Crystal record: Cs3Li3P2 (R-3m)

This crystal was built from Cs3Li3As2 (R-3m; itself a constructed crystal) by replacing As by P.

HSE06: hybrid DFT (our DFT code), gave the structure
G0W0@PBEsol: many-body GW (VASP), at the HSE06 geometry
r2SCAN: meta-GGA DFT (our DFT code), relaxed for itself

Computing times, on virtual CPUs of a shared AMD EPYC server
Method | k-points | One run
HSE06 (our DFT code) | 5×5×5 | 45 s on 2 CPUs
r2SCAN (our DFT code) | 5×5×5 | 24 s on 1 CPU
r2SCAN+D3(BJ)-ATM (our DFT code) | 5×5×5 | 14 s on 1 CPU
SCAN+rVV10 (VASP) | 5×5×5 | not given
DD-r2SCANH (VASP) | 3×3×3 | not given
G0W0@PBEsol (VASP) | 3×3×3 | not given
evGW@r2SCAN (VASP) | 2×2×2 | not given
One run is the wall time to compute the 8-atom cell from scratch, at fixed geometry with those k-points, plus any analysis of its bands, orbitals and charges, which differs between methods. One run of DD-r2SCANH (VASP) leaves out the run for its permittivity.

The G0W0@PBEsol k-mesh misses a band edge, which was reached by a step of 0.12 eV along the r2SCAN bands. The formation energy's elemental references include orthorhombic P.

Property | HSE06 | G0W0@PBEsol | r2SCAN
Band gap (eV) | 1.95 | 2.17 | 1.76
Formation energy (eV/atom) | −0.471 | n/a | −0.557
Volume per atom (Å³) | 32.09 | n/a | 32.20
Harmonic-mean electron mass (m_e) | n/a | n/a | 0.252
Harmonic-mean hole mass (m_e) | n/a | n/a | 2.12

In HSE06 the gap is indirect. evGW@r2SCAN tends to overestimate gaps. The self-consistent evGW@r2SCAN in the program VASP gives a band gap of 2.70 eV. LDA in our DFT code disagrees on the volume per atom, giving 29.05 Å³. All-electron WC in the program FLEUR disagrees on the band gap, giving 1.20 eV.

At 0 K, HSE06 finds no imaginary vibration at the zone centre, though the machine-learned potential MACE-MPA-0 finds a vibration that is very soft or unstable.

data_Cs3Li3P2
_symmetry_space_group_name_H-M 'R-3m'
_symmetry_Int_Tables_number 166
_cell_length_a 6.427
_cell_length_b 6.427
_cell_length_c 21.53
_cell_angle_alpha 90
_cell_angle_beta 90
_cell_angle_gamma 120
loop_
_atom_site_label
_atom_site_fract_x
_atom_site_fract_y
_atom_site_fract_z
Li1 0 0.5 0.5
P1 0 0 0.2367
Cs1 0 0 0
Cs2 0 0 0.4014